Relaxed structures from a DFT study of these cases:
- the reaction Al* + Hhfac(g) → Al(hfac)* + H* (on O) at a top Al atom (originally bonded to 3 O) on bare α-Al2O3(0001)
- a top Al atom (originally bonded to 3 O) carrying 1 hfac (the surface has 1 H on its O atoms) on bare α-Al2O3(0001)

They can include metastable forms and reference structures, such as a clean host or a free molecule. Learned potentials proposed many of the starting structures, and made any amorphous part.

A slab (Al56C5F6H2O86), relaxed in r2SCAN+rVV10 with the first 35 atoms held:
155
Lattice="12.5758 0 0 -6.2879 10.891 0 0 0 27.5" pbc="T T F"
Al 0.001 0 6
Al 8.085 1.556 6
Al 3.594 3.112 6
Al -0.897 4.668 6
Al 7.187 6.224 6
Al 2.696 7.78 6
Al -1.796 9.335 6
O 11.002 0.59 6.137
O 1.299 1.069 6.137
O 3.871 1.453 6.137
O 6.511 2.146 6.137
O 9.383 2.625 6.137
O -0.621 3.009 6.137
O 2.019 3.702 6.137
O 4.892 4.181 6.137
O 7.464 4.565 6.137
O -2.472 5.258 6.137
O 0.401 5.737 6.137
O 2.972 6.121 6.137
O 5.612 6.814 6.137
O -4.091 7.293 6.137
O -1.519 7.677 6.137
O 1.121 8.369 6.137
O 3.994 8.848 6.137
O 6.565 9.233 6.137
O -3.37 9.925 6.137
O -0.498 10.404 6.137
O 2.074 10.789 6.137
Al 5.391 1.038 7.002
Al 0.899 2.594 7.002
Al 8.984 4.149 7.002
Al 4.492 5.705 7.002
Al 0.001 7.261 7.002
Al -4.491 8.817 7.002
Al 3.594 10.373 7.002
Al 2.693 0.516 7.284
Al 10.779 2.076 7.286
Al 6.293 3.622 7.278
Al 1.791 5.188 7.284
Al -2.689 6.741 7.285
Al 5.391 8.306 7.286
Al 0.899 9.857 7.286
O 4.27 0.063 8.281
O 6.784 0.565 8.269
O 9.594 0.93 8.271
O -0.213 1.618 8.276
O 2.293 2.11 8.273
O 5.092 2.507 8.289
O 7.865 3.184 8.271
O 10.389 3.676 8.273
O 0.618 4.051 8.273
O 3.386 4.723 8.285
O 5.895 5.241 8.283
O 8.704 5.602 8.276
O -1.098 6.291 8.273
O 1.429 6.785 8.304
O 4.205 7.153 8.293
O 6.953 7.823 8.312
O -3.098 8.333 8.286
O -0.283 8.708 8.282
O 2.478 9.402 8.28
O 4.995 9.891 8.281
O -4.79 10.258 8.286
Al 12.563 0.004 9.182
Al 8.087 1.558 9.16
Al 3.565 3.089 9.182
Al -0.894 4.674 9.169
Al 7.223 6.199 9.173
Al 2.703 7.816 9.203
Al -1.798 9.33 9.177
Al 4.496 5.7 9.483
Al 5.386 1.029 9.596
Al 0.891 2.592 9.583
Al 9 4.145 9.616
Al 0.009 7.265 9.595
Al -4.508 8.819 9.597
Al 3.586 10.388 9.615
O 6.689 2.04 10.433
O 9.193 2.511 10.428
O -2.282 5.174 10.443
O 8.35 0.117 10.467
O 11.184 0.49 10.464
O 1.115 0.974 10.48
O 3.878 1.69 10.468
O -0.604 3.225 10.453
O 2.193 3.582 10.469
O 4.733 4.17 10.538
O 7.45 4.795 10.463
O 0.231 5.649 10.483
O 8.276 7.184 10.49
O -1.508 7.878 10.487
O 1.313 8.257 10.499
O 3.799 8.76 10.477
O 6.556 9.429 10.507
O -3.209 9.808 10.475
O -0.685 10.297 10.46
O 3.068 6.28 10.552
O 5.688 6.624 10.625
Al 6.335 3.568 11.41
Al 2.694 0.522 11.475
Al 10.758 2.097 11.453
Al 1.775 5.176 11.519
Al -2.691 6.71 11.505
Al 0.894 9.9 11.493
Al 5.357 8.351 11.563
Al 8.084 1.579 11.742
Al -0.916 4.668 11.742
Al -1.796 9.34 11.747
Al 12.55 0.017 11.768
Al 3.594 3.108 11.791
Al 7.252 6.229 11.782
Al 2.683 7.863 11.829
Al 4.41 5.775 12.047
O -2.045 3.574 12.527
O 6.933 0.495 12.618
O 9.594 1.176 12.606
O -0.411 1.544 12.616
O 2.473 2.004 12.644
O 5.146 2.692 12.595
O 7.704 3.136 12.562
O 0.605 4.254 12.629
O 3.21 4.655 12.584
O 6.003 5.136 12.646
O -1.297 6.189 12.633
O 1.565 6.698 12.623
O 4.203 7.386 12.626
O 6.799 7.747 12.643
O -2.923 8.222 12.618
O -0.278 8.938 12.632
O -4.782 10.487 12.63
O -2.196 10.868 12.587
O 8.711 5.736 12.662
O 2.298 9.384 12.663
O 5.127 9.838 12.668
Al 0.893 2.599 12.764
Al -0.012 7.274 12.763
Al -4.489 8.833 12.781
Al 5.36 1.039 12.977
Al 3.575 10.447 13.051
Al 9.024 4.095 13.159
H 6.103 4.831 13.572
F 4.982 1.144 14.897
O 9.288 3.475 14.882
F 9.673 0.041 15.007
O 6.543 4.144 15.1
F 11.136 1.66 15.321
C 8.852 2.372 15.324
C 6.493 2.964 15.422
F 4.094 3.114 15.364
C 7.551 2.037 15.608
C 9.929 1.313 15.667
C 5.096 2.358 15.696
H 7.327 1.042 15.966
F 9.904 0.976 16.948
F 4.948 1.916 16.934

A slab (Al56C5F6H2O86), relaxed in r2SCAN+rVV10 with the first 35 atoms held:
155
Lattice="12.5758 0 0 -6.2879 10.891 0 0 0 27.5" pbc="T T F"
Al 0.001 0 6
Al 8.085 1.556 6
Al 3.594 3.112 6
Al -0.897 4.668 6
Al 7.187 6.224 6
Al 2.696 7.78 6
Al -1.796 9.335 6
O 11.002 0.59 6.137
O 1.299 1.069 6.137
O 3.871 1.453 6.137
O 6.511 2.146 6.137
O 9.383 2.625 6.137
O -0.621 3.009 6.137
O 2.019 3.702 6.137
O 4.892 4.181 6.137
O 7.464 4.565 6.137
O -2.472 5.258 6.137
O 0.401 5.737 6.137
O 2.972 6.121 6.137
O 5.612 6.814 6.137
O -4.091 7.293 6.137
O -1.519 7.677 6.137
O 1.121 8.369 6.137
O 3.994 8.848 6.137
O 6.565 9.233 6.137
O -3.37 9.925 6.137
O -0.498 10.404 6.137
O 2.074 10.789 6.137
Al 5.391 1.038 7.002
Al 0.899 2.594 7.002
Al 8.984 4.149 7.002
Al 4.492 5.705 7.002
Al 0.001 7.261 7.002
Al -4.491 8.817 7.002
Al 3.594 10.373 7.002
Al 2.698 0.526 7.284
Al 10.778 2.077 7.284
Al 6.288 3.629 7.287
Al 1.797 5.189 7.286
Al -2.692 6.733 7.276
Al 5.382 8.299 7.284
Al 0.906 9.854 7.286
O 4.259 0.046 8.31
O 6.784 0.558 8.294
O 9.598 0.925 8.281
O -0.212 1.621 8.275
O 2.304 2.114 8.284
O 5.096 2.48 8.29
O 7.863 3.172 8.283
O 10.381 3.67 8.262
O 0.615 4.041 8.268
O 3.376 4.728 8.286
O 5.88 5.223 8.272
O 8.68 5.62 8.283
O -1.114 6.296 8.268
O 1.406 6.788 8.279
O 4.204 7.159 8.279
O 6.976 7.838 8.279
O -3.087 8.358 8.278
O -0.275 8.715 8.275
O 2.491 9.4 8.278
O 5.019 9.892 8.302
O -4.779 10.269 8.294
Al 0 0.037 9.197
Al 8.091 1.548 9.193
Al 3.59 3.114 9.188
Al -0.897 4.666 9.151
Al 7.15 6.202 9.178
Al 2.696 7.785 9.183
Al -1.754 9.315 9.163
Al -4.491 8.816 9.474
Al 5.389 1.049 9.604
Al 0.9 2.608 9.592
Al 8.967 4.136 9.602
Al 4.476 5.702 9.596
Al 0.016 7.252 9.617
Al 3.595 10.372 9.599
O -2.289 5.145 10.392
O 0.219 5.618 10.436
O -1.539 7.913 10.448
O 8.372 0.1 10.493
O 11.195 0.473 10.484
O 1.11 0.989 10.479
O 3.873 1.651 10.504
O 6.684 2.045 10.504
O 9.193 2.51 10.45
O -0.611 3.219 10.461
O 2.191 3.594 10.489
O 4.708 4.084 10.489
O 7.458 4.807 10.458
O 2.972 6.334 10.479
O 5.777 6.698 10.466
O 8.315 7.291 10.514
O 1.302 8.276 10.466
O 3.812 8.754 10.488
O 6.656 9.395 10.549
O -0.703 10.301 10.489
O -3.295 9.734 10.627
Al -2.671 6.663 11.354
Al 10.76 2.117 11.475
Al 6.321 3.65 11.513
Al 1.773 5.212 11.479
Al 5.351 8.275 11.519
Al 0.908 9.842 11.509
Al 2.677 0.558 11.551
Al -0.909 4.686 11.725
Al -0.024 0.056 11.815
Al 8.096 1.608 11.789
Al 3.602 3.136 11.768
Al 7.178 6.216 11.787
Al 2.652 7.773 11.772
Al -1.731 9.341 11.769
Al -4.586 8.884 12.034
O 8.732 5.819 12.544
O -1.306 6.252 12.495
O 6.969 0.461 12.633
O 9.613 1.153 12.628
O -0.411 1.579 12.643
O 5.123 2.712 12.644
O 7.751 3.157 12.641
O -2.049 3.594 12.553
O 0.595 4.286 12.64
O 3.179 4.651 12.631
O 1.524 6.679 12.603
O 4.181 7.362 12.644
O 6.794 7.767 12.575
O -2.991 8.248 12.64
O 2.286 9.302 12.647
O 5.146 9.798 12.618
O -4.782 10.496 12.614
O -2.175 10.856 12.638
O 2.473 2.042 12.658
O 6.053 5.129 12.652
O -0.282 8.858 12.661
Al 5.397 1.054 12.799
Al 0.896 2.633 12.807
Al 4.476 5.711 12.818
Al 3.575 10.383 12.786
Al 9.034 4.228 13.141
Al -0.019 7.21 13.137
H -2.928 7.819 13.5
O 9.688 4.707 14.837
O -0.351 6.707 14.891
F 9.08 2.27 15.442
C -2.012 4.123 15.52
C -0.006 5.683 15.538
F 2.074 4.502 15.592
F 2.172 6.665 15.552
F 11.184 1.812 15.671
C -0.751 4.569 15.929
C 10.22 2.686 15.99
C 1.473 5.63 16.004
H -0.209 3.865 16.549
F 10.075 2.664 17.327
F 1.525 5.645 17.35

A slab (Al56C5F6H2O86), relaxed in r2SCAN+rVV10 with the first 35 atoms held:
155
Lattice="12.5758 0 0 -6.2879 10.891 0 0 0 27.5" pbc="T T F"
Al 0.001 0 6
Al 8.085 1.556 6
Al 3.594 3.112 6
Al -0.897 4.668 6
Al 7.187 6.224 6
Al 2.696 7.78 6
Al -1.796 9.335 6
O 11.002 0.59 6.137
O 1.299 1.069 6.137
O 3.871 1.453 6.137
O 6.511 2.146 6.137
O 9.383 2.625 6.137
O -0.621 3.009 6.137
O 2.019 3.702 6.137
O 4.892 4.181 6.137
O 7.464 4.565 6.137
O -2.472 5.258 6.137
O 0.401 5.737 6.137
O 2.972 6.121 6.137
O 5.612 6.814 6.137
O -4.091 7.293 6.137
O -1.519 7.677 6.137
O 1.121 8.369 6.137
O 3.994 8.848 6.137
O 6.565 9.233 6.137
O -3.37 9.925 6.137
O -0.498 10.404 6.137
O 2.074 10.789 6.137
Al 5.391 1.038 7.002
Al 0.899 2.594 7.002
Al 8.984 4.149 7.002
Al 4.492 5.705 7.002
Al 0.001 7.261 7.002
Al -4.491 8.817 7.002
Al 3.594 10.373 7.002
Al 2.692 0.514 7.285
Al 10.78 2.074 7.286
Al 6.297 3.626 7.286
Al 1.788 5.187 7.275
Al -2.694 6.74 7.286
Al 5.396 8.303 7.284
Al 0.899 9.859 7.285
O 4.276 0.076 8.289
O 6.786 0.576 8.29
O 9.593 0.928 8.274
O -0.21 1.611 8.273
O 2.297 2.11 8.278
O 5.096 2.516 8.314
O 7.863 3.174 8.278
O 10.382 3.671 8.265
O 0.624 4.05 8.269
O 3.388 4.722 8.283
O 5.888 5.23 8.291
O 8.699 5.601 8.274
O -1.101 6.295 8.265
O 1.423 6.789 8.291
O 4.194 7.153 8.283
O 6.959 7.819 8.303
O -3.09 8.339 8.287
O -0.284 8.72 8.286
O 2.475 9.404 8.278
O 4.995 9.886 8.275
O -4.78 10.254 8.276
Al 8.095 1.566 9.187
Al 3.556 3.093 9.172
Al -0.902 4.664 9.151
Al 7.217 6.197 9.202
Al 2.695 7.816 9.187
Al -1.801 9.346 9.184
Al 6.29 10.883 9.173
Al 4.488 5.703 9.477
Al 5.403 1.054 9.605
Al 0.89 2.578 9.611
Al 8.999 4.144 9.624
Al -0.005 7.274 9.576
Al -4.491 8.808 9.599
Al 3.594 10.383 9.589
O 9.2 2.504 10.45
O -0.612 3.229 10.418
O -2.265 5.168 10.432
O 0.222 5.655 10.441
O 8.368 0.104 10.482
O 11.183 0.47 10.458
O 1.13 0.948 10.452
O 3.879 1.69 10.495
O 6.681 2.058 10.517
O 2.227 3.6 10.459
O 7.477 4.778 10.467
O 3.04 6.269 10.533
O 8.29 7.181 10.489
O -1.501 7.887 10.483
O 1.309 8.239 10.491
O 3.801 8.755 10.468
O 6.573 9.425 10.483
O -3.196 9.816 10.489
O -0.679 10.321 10.487
O 4.687 4.215 10.632
O 5.697 6.651 10.551
Al 1.727 5.176 11.388
Al 2.661 0.534 11.514
Al 10.8 2.082 11.454
Al -2.674 6.706 11.483
Al 5.401 8.323 11.52
Al 0.911 9.872 11.486
Al 6.368 3.634 11.582
Al 0.009 0.018 11.75
Al -0.892 4.639 11.723
Al 8.119 1.588 11.782
Al 3.567 3.049 11.781
Al 7.276 6.181 11.833
Al 2.71 7.793 11.799
Al -1.798 9.341 11.761
Al 4.609 5.746 12.026
O -2.012 3.549 12.523
O 0.666 4.23 12.548
O 6.984 0.462 12.636
O 9.627 1.139 12.626
O -0.384 1.533 12.556
O 3.247 4.691 12.634
O 6.093 5.117 12.631
O 8.784 5.741 12.629
O -1.263 6.167 12.622
O 1.581 6.645 12.615
O 4.233 7.337 12.583
O 6.821 7.738 12.62
O -2.902 8.215 12.626
O -0.268 8.925 12.623
O 2.305 9.313 12.645
O 5.18 9.794 12.633
O -4.769 10.47 12.638
O -2.198 10.877 12.627
O 2.391 2.051 12.666
O 5.102 2.691 12.654
O 7.768 3.103 12.68
Al 5.406 1.034 12.799
Al 0.01 7.264 12.756
Al -4.473 8.815 12.795
Al 3.607 10.381 12.803
Al 0.801 2.608 13.148
Al 9.082 4.124 13.17
H 2.914 4.791 13.532
O 0.201 2.924 14.865
O 9.746 4.169 14.917
F 2.558 4.153 15.395
C -2.096 4.968 15.536
F 8.635 6.489 15.454
F -1.955 7.357 15.525
C 0.219 3.903 15.66
C -2.719 6.332 15.941
C -0.774 4.815 15.995
C 1.59 4.091 16.344
H -0.45 5.599 16.666
F 1.86 3.033 17.112
F 1.694 5.19 17.091
F -2.79 6.406 17.285

A slab (Al56C5F6H2O86), relaxed in r2SCAN+rVV10 with the first 35 atoms held:
155
Lattice="12.5758 0 0 -6.2879 10.891 0 0 0 27.5" pbc="T T F"
Al 0.001 0 6
Al 8.085 1.556 6
Al 3.594 3.112 6
Al -0.897 4.668 6
Al 7.187 6.224 6
Al 2.696 7.78 6
Al -1.796 9.335 6
O 11.002 0.59 6.137
O 1.299 1.069 6.137
O 3.871 1.453 6.137
O 6.511 2.146 6.137
O 9.383 2.625 6.137
O -0.621 3.009 6.137
O 2.019 3.702 6.137
O 4.892 4.181 6.137
O 7.464 4.565 6.137
O -2.472 5.258 6.137
O 0.401 5.737 6.137
O 2.972 6.121 6.137
O 5.612 6.814 6.137
O -4.091 7.293 6.137
O -1.519 7.677 6.137
O 1.121 8.369 6.137
O 3.994 8.848 6.137
O 6.565 9.233 6.137
O -3.37 9.925 6.137
O -0.498 10.404 6.137
O 2.074 10.789 6.137
Al 5.391 1.038 7.002
Al 0.899 2.594 7.002
Al 8.984 4.149 7.002
Al 4.492 5.705 7.002
Al 0.001 7.261 7.002
Al -4.491 8.817 7.002
Al 3.594 10.373 7.002
Al 2.696 0.521 7.286
Al 10.781 2.074 7.279
Al 6.289 3.631 7.287
Al 1.799 5.185 7.282
Al -2.696 6.743 7.283
Al 5.391 8.296 7.282
Al 0.898 9.855 7.283
O 4.276 0.066 8.288
O 6.791 0.561 8.286
O 9.592 0.929 8.276
O -0.214 1.616 8.277
O 2.304 2.117 8.282
O 5.101 2.491 8.291
O 7.867 3.174 8.283
O 10.379 3.674 8.27
O 0.614 4.048 8.274
O 3.382 4.734 8.279
O 5.891 5.231 8.278
O 8.699 5.603 8.286
O -1.116 6.29 8.277
O 1.401 6.788 8.28
O 4.205 7.159 8.281
O 6.974 7.839 8.283
O -3.085 8.341 8.287
O -0.29 8.716 8.286
O 2.478 9.394 8.282
O 4.997 9.889 8.274
O -4.773 10.262 8.276
Al -0.902 4.665 9.137
Al 8.085 1.557 9.174
Al 3.592 3.122 9.187
Al 7.184 6.22 9.177
Al 2.697 7.773 9.179
Al -1.798 9.342 9.185
Al -6.276 10.883 9.162
Al 5.386 1.048 9.592
Al 0.91 2.59 9.604
Al 8.973 4.159 9.607
Al 4.496 5.705 9.584
Al 0.001 7.271 9.577
Al -4.485 8.813 9.587
Al 3.585 10.357 9.567
O 11.177 0.457 10.439
O -0.639 3.23 10.433
O 8.383 0.109 10.484
O 1.116 0.956 10.455
O 3.876 1.665 10.502
O 6.69 2.042 10.491
O 9.209 2.526 10.458
O 2.208 3.598 10.46
O 4.709 4.097 10.493
O 7.457 4.782 10.464
O -2.284 5.132 10.489
O 0.223 5.652 10.457
O 2.985 6.33 10.478
O 5.783 6.703 10.484
O 8.308 7.196 10.484
O -1.501 7.877 10.497
O 1.291 8.261 10.483
O 3.808 8.756 10.479
O 6.584 9.435 10.48
O -3.199 9.811 10.495
O -0.684 10.32 10.488
Al 10.794 2.03 11.328
Al 2.675 0.545 11.501
Al 6.298 3.643 11.488
Al 1.804 5.174 11.466
Al -2.701 6.723 11.489
Al 5.398 8.302 11.477
Al 0.901 9.869 11.481
Al 0.015 0.023 11.747
Al -0.862 4.691 11.679
Al 8.099 1.594 11.766
Al 3.564 3.11 11.782
Al 7.202 6.213 11.756
Al 2.696 7.783 11.761
Al -1.805 9.345 11.768
O -0.405 1.581 12.532
O 6.979 0.47 12.627
O 9.638 1.17 12.601
O 5.108 2.706 12.633
O 7.72 3.112 12.635
O -2.046 3.564 12.637
O 0.615 4.233 12.56
O 3.189 4.648 12.631
O 6.079 5.121 12.642
O 8.719 5.779 12.611
O -1.289 6.164 12.635
O 1.569 6.67 12.613
O 4.218 7.372 12.624
O 6.794 7.744 12.622
O -2.914 8.22 12.638
O -0.279 8.933 12.63
O 2.299 9.314 12.624
O 5.174 9.805 12.609
O -4.776 10.484 12.641
O -2.202 10.874 12.635
O 2.409 2.031 12.651
Al 4.498 5.71 12.741
Al -0.005 7.269 12.715
Al 3.596 10.389 12.73
Al 5.394 1.046 12.753
Al -4.49 8.821 12.754
Al 0.854 2.614 13.099
Al 8.909 4.194 13.198
H -1.636 3.124 13.404
O -0.152 3.011 14.74
O 9.494 4.119 14.928
F 2.278 3.604 15.338
C -0.05 4.005 15.498
F 8.377 6.436 15.568
C -2.411 4.883 15.686
F 1.661 5.657 15.672
C 1.38 4.38 15.947
C -1.06 4.837 16.006
C -3.255 5.97 16.385
H -0.72 5.604 16.689
F -2.523 7.005 16.814
F 1.506 4.206 17.274
F 8.714 5.422 17.453
